Relaxed point defects in Ba4MgTa10O30 (Imm2)

Each is one defect in a periodic cell, named by the atoms that it adds and removes. Nearby atoms may have rearranged, and its site needn't be the most stable one. Unless it was free, the lattice is the bulk crystal's, which may come from another functional.

Ta in place of one O atom (Ba8Mg2O59Ta21, charge +2, atomic moments summing to 0.7 μB), loosely relaxed in r2SCAN:
90
Lattice="3.8953 -5.1102 -7.5992 3.8953 5.1102 -7.5992 11.6858 -5.1102 7.5992" pbc="T T T"
O 7.782 0.072 -12.439
O 6.366 1.467 -10.895
O 6.01 -1.263 -10.636
O 9.548 -1.265 -10.533
Ta 9.734 -3.256 -10.233
Ta 5.843 -3.194 -10.246
Ta 13.656 -3.247 -10.188
O 7.779 -3.361 -10.105
O 15.583 -3.436 -10.055
O 11.672 -3.055 -9.943
Ba 7.782 -0.03 -8.844
O 5.881 -2.513 -8.253
O 13.656 -2.508 -8.256
O 6.043 2.46 -8.346
O 9.654 -2.533 -8.211
Ba 7.771 -4.995 -7.69
Ba 11.704 -4.864 -7.537
Ba 3.88 5.028 -7.545
O 5.533 0.013 -7.009
O 10.002 -0.017 -6.929
Ta 5.874 -1.85 -6.452
Ta 5.842 1.927 -6.506
Ta 9.774 -1.913 -6.394
Ta 13.635 -1.917 -6.396
O 7.765 -1.436 -6.433
O 7.782 1.432 -6.442
O 3.898 2.144 -6.425
O 11.686 -2.143 -6.268
O 3.845 -2.076 -6.099
O 17.247 -3.8 -5.983
O 6.012 3.822 -6.036
O 9.457 -3.784 -5.89
O 13.892 -3.801 -5.945
O 5.917 -3.734 -5.834
O 11.7 -5.125 -4.85
Mg 7.81 0.051 -4.858
Ta 9.785 -5.122 -4.503
Ta 13.634 -5.123 -4.505
Ta 17.455 -5.147 -4.544
O 13.977 -1.396 -4.46
O 6.092 1.393 -4.47
O 9.47 1.366 -4.451
Ta 5.965 -5.242 -4.448
O 5.988 -1.467 -4.436
O 9.412 -1.361 -4.447
Ta 4.362 -3.056 -4.202
O 7.81 -5.058 -4.108
O 15.59 -5.013 -4.128
O 9.934 -6.462 -3.081
O 13.436 -6.461 -3.096
O 10.008 -3.793 -3.085
O 13.422 -3.791 -3.061
O 3.897 -1.628 -2.709
Ta 13.647 -8.367 -2.646
Ta 9.773 -1.915 -2.631
Ta 13.632 -1.916 -2.616
Ta 1.892 -1.812 -2.632
O 11.706 -1.637 -2.585
O 15.583 -8.141 -2.381
Ta 5.958 -1.924 -2.433
O 7.84 -2.22 -2.321
O 15.593 -2.116 -2.266
O 1.818 0.021 -1.93
O 5.934 0.02 -1.885
O 9.569 -0.021 -1.937
O 13.802 -0.008 -1.949
Ba 15.522 -5.346 -1.483
Ba 7.851 -5.384 -1.409
Ba 11.697 -5.106 -1.319
O 13.626 -7.575 -0.677
O 5.663 -2.763 -0.697
O 9.931 -2.597 -0.666
O 13.459 -2.564 -0.658
Ba 11.683 -0.098 -0.143
O 13.895 -5.114 0.609
O 9.466 -5.12 0.654
Ta 13.58 -7.037 1.146
O 11.668 -6.555 1.056
O 11.688 -3.696 1.139
Ta 9.741 -3.197 1.141
Ta 13.66 -3.24 1.134
Ta 5.875 -3.212 1.226
O 7.789 -2.973 1.227
O 5.577 -1.326 1.634
O 10.037 -1.346 1.701
O 13.39 -1.343 1.682
Mg 11.664 -5.078 2.72
O 13.226 -6.448 3.133
O 10.003 -3.763 3.128
O 13.389 -3.712 3.126

Ta in place of one Ba atom (Ba7Mg2O60Ta21, charge +3), loosely relaxed in r2SCAN:
90
Lattice="3.8953 -5.1102 -7.5992 3.8953 5.1102 -7.5992 11.6858 -5.1102 7.5992" pbc="T T T"
O 7.297 0.05 -13.989
O 6.239 -1.383 -10.909
O 6.326 1.198 -10.865
O 9.349 -1.37 -10.836
Ta 9.704 -3.22 -10.218
Ta 13.551 -3.177 -10.197
Ta 5.875 -3.148 -10.235
O 11.647 -2.995 -9.891
Ba 7.848 -0.066 -8.885
O 9.538 -2.465 -8.293
O 6.11 -2.226 -8.326
O 5.88 2.239 -8.315
O 13.803 -2.542 -8.23
O 10.008 -0.016 -6.949
O 3.887 -2.424 -6.769
O 5.469 -0.028 -6.795
Ta 9.78 -1.931 -6.458
O 7.778 1.443 -6.487
O 11.698 -2.182 -6.354
Ta 5.9 -1.895 -6.448
Ta 13.602 -1.902 -6.444
O 7.795 -1.442 -6.385
Ta 5.777 1.902 -6.37
O 3.854 2.059 -6.107
O 6.056 -3.79 -5.94
O 9.488 -3.791 -5.916
O 13.957 -3.764 -5.86
O 6.105 3.757 -5.936
O 16.897 -3.681 -5.735
Mg 7.795 0.02 -4.852
Ta 17.445 -5.224 -4.776
O 11.757 -5.12 -4.808
Ta 6.077 -5.122 -4.521
Ta 9.883 -5.106 -4.514
Ta 13.731 -5.079 -4.504
O 6.023 -1.395 -4.454
O 9.536 -1.345 -4.474
O 13.936 -1.341 -4.432
O 6.175 1.352 -4.437
O 9.412 1.391 -4.433
O 15.641 -5.216 -4.097
O 7.842 -5.129 -4.113
O 5.541 -3.795 -3.167
O 9.963 -6.426 -3.052
O 9.98 -3.742 -3.096
O 13.509 -3.744 -3.072
O 13.418 -6.393 -2.952
Ta 13.544 -8.247 -2.654
Ta 9.819 -1.834 -2.669
Ta 2.058 -2.218 -2.615
Ta 5.851 -1.885 -2.622
Ta 13.753 -1.899 -2.6
O 11.698 1.635 -2.553
O 15.708 -2.119 -2.509
O 11.782 -1.624 -2.461
O 3.837 1.513 -2.514
O 7.803 -2.067 -2.392
O 3.861 -1.611 -2.359
O 15.576 -7.937 -2.139
O 5.996 -0.002 -1.952
O 9.591 0.013 -1.95
O 14.122 0.028 -1.717
Ba 15.662 -5.174 -1.438
Ba 7.825 -4.773 -1.429
Ba 11.681 -5 -1.306
O 1.397 0.35 -1.299
O 5.815 -2.656 -0.669
O 13.668 -2.724 -0.658
O 9.822 -2.616 -0.653
O 13.587 -8.052 -0.544
Ta 15.383 -9.247 -0.381
Ba 11.69 0.057 -0.19
Ba 3.847 -0.001 -0.112
Ba 7.797 -0.204 0.026
O 13.927 -5.198 0.609
O 9.469 -5.128 0.657
O 11.725 -6.528 1.132
O 11.68 -3.755 1.115
Ta 13.663 -3.269 1.147
Ta 5.829 -3.214 1.194
Ta 9.75 -3.188 1.173
Ta 13.582 -7.017 1.292
O 7.806 -3.014 1.283
O 13.034 -1.503 1.668
O 5.617 -1.324 1.685
O 10.018 -1.332 1.709
Mg 11.624 -5.075 2.756
O 13.639 -6.543 3.149
O 10.073 -3.725 3.196
O 13.235 -3.859 3.255

Ta in place of one Mg atom (Ba8MgO60Ta21, charge +3), loosely relaxed in r2SCAN:
90
Lattice="3.8953 -5.1102 -7.5992 3.8953 5.1102 -7.5992 11.6858 -5.1102 7.5992" pbc="T T T"
O 7.807 0 -12.401
O 6.003 -1.333 -10.673
O 9.583 -1.345 -10.671
O 6.003 1.333 -10.673
Ta 5.836 -3.238 -10.282
Ta 9.745 -3.213 -10.172
Ta 13.641 -3.198 -10.117
O 11.675 -3.061 -9.821
Ba 7.783 -0.002 -8.993
O 6.005 -2.484 -8.264
O 13.793 -2.525 -8.264
O 6.006 2.486 -8.264
O 9.575 -2.487 -8.247
Ba 19.45 -5.12 -7.576
Ba 11.71 -5.108 -7.521
O 5.562 -0.002 -6.901
O 10.007 0 -6.887
Ta 5.754 -1.953 -6.497
Ta 9.826 -1.949 -6.451
O 7.785 -1.314 -6.471
O 7.786 1.312 -6.471
Ta 5.755 1.951 -6.498
O 3.885 -2.147 -6.363
Ta 13.664 -1.897 -6.409
O 3.885 2.147 -6.365
O 11.692 -2.137 -6.339
O 6.117 -3.759 -5.92
O 9.465 -3.764 -5.924
O 13.852 -3.773 -5.946
O 17.303 -3.773 -5.947
O 6.117 3.758 -5.919
Ta 7.795 -0.002 -4.972
O 11.671 -5.111 -4.791
Ta 5.859 -5.111 -4.509
Ta 9.726 -5.109 -4.498
Ta 13.642 -5.11 -4.513
Ta 17.529 -5.11 -4.524
O 13.949 -1.368 -4.478
O 6.303 -1.297 -4.433
O 9.269 -1.305 -4.442
O 6.302 1.297 -4.434
O 9.27 1.307 -4.443
O 15.582 -5.11 -4.256
O 7.789 -5.11 -4.204
O 9.884 -6.451 -3.073
O 13.48 -6.441 -3.074
O 5.686 -3.765 -3.073
O 9.885 -3.766 -3.075
O 13.478 -3.78 -3.072
Ta 1.94 -1.873 -2.682
Ta 13.641 -8.335 -2.632
Ta 5.846 -1.897 -2.57
Ta 13.638 -1.886 -2.633
O 3.912 -1.691 -2.589
O 11.672 -1.687 -2.616
O 3.912 1.695 -2.586
Ta 9.744 -1.909 -2.517
O 15.591 -8.186 -2.288
O 15.59 -2.032 -2.287
O 7.779 -2.052 -2.221
O 1.84 0 -1.941
O 5.962 0 -1.9
O 9.62 0.001 -1.916
O 13.742 0 -1.947
Ba 15.584 -5.117 -1.556
Ba 7.786 -5.098 -1.517
Ba 11.7 -5.11 -1.36
O 13.473 -7.628 -0.686
O 9.896 -2.588 -0.666
O 13.474 -2.588 -0.684
O 5.679 -2.624 -0.647
Ba 3.873 0.002 -0.112
Ba 11.706 -0.001 -0.08
O 9.446 -5.111 0.616
O 13.919 -5.111 0.595
Ta 13.614 -7.023 1.118
O 11.684 -6.522 1.1
O 11.685 -3.699 1.101
Ta 13.614 -3.2 1.118
Ta 5.93 -3.16 1.151
Ta 9.77 -3.214 1.192
O 7.797 -2.977 1.26
O 5.57 -1.345 1.673
O 9.957 -1.338 1.652
O 13.408 -1.339 1.655
Mg 11.701 -5.111 2.731
O 13.327 -6.472 3.11
O 10.054 -3.744 3.121
O 13.328 -3.75 3.111
O 7.777 -3.421 4.983
